Relaxed structures: P6/mmm SrAg5(11-21) on P2/c GdTaO4(001)

1 cell of SrAg5(11-21) on 2 of GdTaO4(001), with [1-213] along [110]; the film is strained by +4.2% and +1.8% in the plane and −2.3% along its normal. The learned potential PET-MAD placed the film on the substrate, for up to three pairs of terminations. DFT then relaxed up to 6 Å on each side of the interface, with the rest of the substrate held and the rest of the film rigid, and the same atoms of each slab alone.

The interface (25 Ag, 14 Gd, 56 O, 5 Sr and 14 Ta atoms), relaxed in r2SCAN+rVV10:
114
Lattice="5.141 5.4617 0 -5.141 5.4617 0 0 0 43.2" pbc="T T F"
O 0.25 2.74 6.744
O 0.25 8.201 6.744
O -1.765 5.14 6.927
O 3.376 5.14 6.927
Ta -0.659 3.945 7.791
Gd -3.26 6.756 7.843
Gd 1.881 6.756 7.843
Ta -0.659 9.406 7.791
O -4.474 5.08 8.54
O 0.667 5.08 8.54
O -1.979 2.975 8.881
O -1.979 8.437 8.881
O 0.49 2.45 9.347
O 0.49 7.911 9.347
O -2.045 5.871 9.611
O 3.096 5.871 9.611
Ta -0.859 1.624 10.435
Gd -3.448 4.163 10.425
Gd 1.693 4.163 10.425
Ta -0.859 7.085 10.435
O 0.291 0.396 11.234
O 0.291 5.858 11.234
O -2.212 2.407 11.65
O -2.212 7.868 11.65
O 0.17 3.023 11.853
O 0.17 8.485 11.853
O -2.359 5.005 12.276
O 2.782 5.005 12.276
Ta -1.178 3.785 13.058
Gd -3.748 6.745 13.058
Gd 1.393 6.745 13.058
Ta -1.178 9.247 13.058
O 0.004 5.005 13.841
O 0.004 10.467 13.841
O -2.512 3.068 14.336
O 2.629 3.068 14.336
O -0.153 2.394 14.425
O -0.153 7.856 14.425
O -2.669 5.918 14.921
O 2.472 5.918 14.921
Ta -1.487 1.676 15.703
Gd 1.083 4.179 15.703
Ta -1.487 7.138 15.703
Gd 1.083 9.64 15.703
O -0.306 0.457 16.486
O -0.306 5.918 16.486
O -2.821 7.856 16.981
O 2.32 7.856 16.981
O -0.463 3.068 17.07
O -0.463 8.53 17.07
O -2.978 5.005 17.566
O 2.163 5.005 17.566
Gd 0.774 1.283 18.348
Ta -1.797 3.785 18.348
Ta 3.344 3.785 18.348
Gd 0.774 6.745 18.348
O -0.615 5.005 19.131
O 4.526 5.005 19.131
O 2.02 3.028 19.578
O 1.995 8.55 19.608
O -0.782 2.387 19.669
O -0.756 7.842 19.829
O -3.287 5.894 20.248
O 1.879 5.935 20.175
Gd 0.529 4.191 20.913
Ta -2.125 7.108 21.049
Ta 3.029 7.177 20.975
Gd 0.459 9.651 21.076
O 4.189 5.941 21.802
O -1.104 5.801 21.986
O 1.67 2.466 22.151
O -0.979 3.136 22.199
O 1.736 7.947 22.209
O -1.063 8.454 22.556
O 1.464 5.11 22.806
O -3.669 5.019 23.079
Ta -2.005 4.158 23.488
Ta 2.622 3.88 23.622
Gd 0.021 1.292 23.716
Gd 0.315 6.896 23.687
O 3.67 5.144 24.456
O -1.692 2.706 24.636
O -0.989 5.287 24.558
O 1.389 2.976 24.716
Ag -2.805 6.082 26.322
Ag 1.255 8.827 26.256
Sr -0.194 3.788 26.43
Ag 2.248 6.222 26.422
Ag -1.532 8.607 26.462
Ag 5.004 5.493 27.454
Ag 1.661 1.908 28.641
Ag -1.746 1.882 28.698
Ag -2.731 4.56 28.666
Ag 2.549 4.599 28.673
Sr -0.003 7.3 28.785
Ag -0.075 3.87 29.834
Sr -0.077 0.305 31.029
Ag -2.648 3.035 31.029
Ag 2.493 3.035 31.029
Ag -1.791 5.766 31.029
Ag 1.637 5.766 31.029
Ag -0.077 7.726 32.189
Sr -0.072 4.24 33.329
Ag -3.525 4.245 33.365
Ag 3.371 4.245 33.365
Ag -2.665 6.985 33.361
Ag 2.508 6.985 33.362
Ag -0.08 0.722 34.595
Sr -0.077 8.08 35.645
Ag -1.779 2.761 35.687
Ag 1.618 2.761 35.69
Ag -2.616 5.479 35.696
Ag 2.451 5.48 35.694
Ag -0.082 4.816 36.481

The strained slab of P6/mmm SrAg5(11-21) alone (25 Ag and 5 Sr atoms), relaxed in r2SCAN+rVV10:
30
Lattice="5.141 5.4617 0 -5.141 5.4617 0 0 0 24" pbc="T T F"
Ag -1.853 8.841 6.941
Ag 1.706 8.842 6.94
Sr -0.074 3.584 6.983
Ag -2.665 6.18 6.965
Ag 2.518 6.181 6.965
Ag -0.073 10.8 8.094
Sr -0.072 7.368 9.249
Ag -1.716 1.916 9.264
Ag 1.571 1.916 9.264
Ag -2.653 4.646 9.27
Ag 2.507 4.646 9.27
Ag -0.073 3.93 10.402
Sr -0.072 0.38 11.607
Ag -2.643 3.111 11.607
Ag 2.498 3.111 11.607
Ag -1.786 5.842 11.607
Ag 1.642 5.842 11.607
Ag -0.072 7.802 12.768
Ag -3.52 4.321 13.943
Sr -0.067 4.315 13.908
Ag 3.376 4.321 13.944
Ag -2.66 7.06 13.94
Ag 2.514 7.06 13.941
Ag -0.075 0.797 15.174
Sr -0.072 8.155 16.224
Ag -1.774 2.836 16.266
Ag 1.623 2.836 16.268
Ag -2.611 5.555 16.275
Ag 2.456 5.555 16.273
Ag -0.077 4.891 17.06

The interface (25 Ag, 14 Gd, 56 O, 5 Sr and 14 Ta atoms), relaxed in r2SCAN+rVV10:
114
Lattice="5.141 5.4617 0 -5.141 5.4617 0 0 0 43.2" pbc="T T F"
O 0.25 2.74 6.894
O 0.25 8.201 6.894
O -1.765 5.14 7.077
O 3.376 5.14 7.077
Ta -0.659 3.945 7.941
Ta -0.659 9.406 7.941
Gd -3.26 6.756 7.994
Gd 1.881 6.756 7.994
O -4.474 5.08 8.691
O 0.667 5.08 8.691
O -1.979 2.975 9.031
O -1.979 8.437 9.031
O 0.49 2.45 9.498
O 0.49 7.911 9.498
O -2.045 5.871 9.761
O 3.096 5.871 9.761
Ta -0.859 1.624 10.586
Gd -3.448 4.163 10.576
Gd 1.693 4.163 10.576
Ta -0.859 7.085 10.586
O 0.291 0.396 11.384
O 0.291 5.858 11.384
O -2.212 2.407 11.8
O -2.212 7.868 11.8
O 0.17 3.023 12.004
O 0.17 8.485 12.004
O -2.359 5.005 12.427
O 2.782 5.005 12.427
Ta -1.178 3.785 13.209
Gd -3.748 6.745 13.209
Gd 1.393 6.745 13.209
Ta -1.178 9.247 13.209
O 0.004 5.005 13.992
O 0.004 10.467 13.992
O -2.512 3.068 14.487
O 2.629 3.068 14.487
O -0.153 2.394 14.576
O -0.153 7.856 14.576
O -2.669 5.918 15.071
O 2.472 5.918 15.071
Ta -1.487 1.676 15.854
Gd 1.083 4.179 15.854
Ta -1.487 7.138 15.854
Gd 1.083 9.64 15.854
O -0.306 0.457 16.636
O -0.306 5.918 16.636
O -2.821 7.856 17.131
O 2.32 7.856 17.131
O -0.463 3.068 17.221
O -0.463 8.53 17.221
O -2.978 5.005 17.716
O 2.163 5.005 17.716
Gd 0.774 1.283 18.499
Ta -1.797 3.785 18.499
Ta 3.344 3.785 18.499
Gd 0.774 6.745 18.499
O -0.615 5.005 19.281
O 4.526 5.005 19.281
O 2 3.055 19.728
O 2.019 8.502 19.719
O -0.758 2.377 19.949
O -0.761 7.874 19.913
O 1.873 5.896 20.342
O -3.267 5.907 20.361
Gd 0.505 9.644 21.138
Gd 0.45 4.18 21.167
Ta -2.103 7.13 21.152
Ta 3.045 7.081 21.171
O -0.988 5.881 21.994
O 4.081 5.745 22.055
O 1.756 2.527 22.3
O 1.739 7.99 22.254
O -0.959 2.909 22.683
O -0.899 8.48 22.655
O 1.503 5.207 22.971
O -3.665 5.094 23.104
Ta 2.998 4.222 23.572
Ta -2.357 3.857 23.743
Gd 0.426 1.412 23.936
Gd 0.229 6.775 23.877
O -1.133 4.971 24.573
O 3.931 5.345 24.714
O 2.204 3.177 24.851
O 1.974 8.127 24.866
Ag -2.139 6.685 26.29
Sr 3.053 4.515 26.914
Ag -0.233 4.752 27.028
Ag 0.421 1.968 27.103
Ag -3.93 4.763 27.064
Ag 0.387 7.487 27.083
Ag -2.115 2.816 28.172
Ag 1.391 6.192 29.33
Ag -0.503 0.752 29.396
Ag 0.382 3.514 29.418
Sr -2.087 6.156 29.407
Ag 0.524 8.972 29.431
Ag 3.02 4.262 30.612
Sr -2.118 2.313 31.728
Ag 1.309 2.313 31.728
Ag -4.689 5.044 31.728
Ag 0.452 5.044 31.728
Ag -0.405 7.774 31.728
Ag -2.118 5.813 32.89
Ag -0.436 3.805 34.045
Ag 1.337 9.268 34.046
Ag 0.472 1.083 34.084
Sr 3.024 3.819 34.051
Ag 0.434 6.545 34.083
Ag 3.02 7.315 35.26
Sr -2.118 5.478 36.28
Ag 0.52 2.637 36.367
Ag 1.369 5.295 36.379
Ag 4.669 5.293 36.378
Ag 0.379 8.102 36.366

The strained slab of P6/mmm SrAg5(11-21) alone (25 Ag and 5 Sr atoms), relaxed in r2SCAN+rVV10:
30
Lattice="5.141 5.4617 0 -5.141 5.4617 0 0 0 24" pbc="T T F"
Ag -2.151 6.846 6.919
Sr 2.991 4.65 7.748
Ag -3.913 4.841 7.716
Ag -0.389 4.842 7.715
Ag 0.474 2.106 7.755
Ag 0.364 7.568 7.756
Ag -2.15 2.861 8.84
Ag -0.478 0.853 10.041
Sr -2.149 6.282 10.048
Ag 1.319 6.314 10.041
Ag 0.359 3.611 10.084
Ag 0.483 9.072 10.085
Ag 2.991 4.347 11.242
Sr -2.149 2.392 12.398
Ag 1.278 2.392 12.398
Ag -4.72 5.122 12.398
Ag 0.421 5.122 12.398
Ag -0.436 7.853 12.398
Ag -2.149 5.892 13.56
Ag -0.467 3.884 14.715
Sr 2.993 3.898 14.721
Ag 1.306 9.347 14.716
Ag 0.441 1.162 14.754
Ag 0.403 6.624 14.753
Ag 2.99 7.394 15.93
Sr -2.148 5.557 16.95
Ag 0.489 2.716 17.037
Ag 1.339 5.373 17.049
Ag 4.638 5.372 17.048
Ag 0.348 8.181 17.036
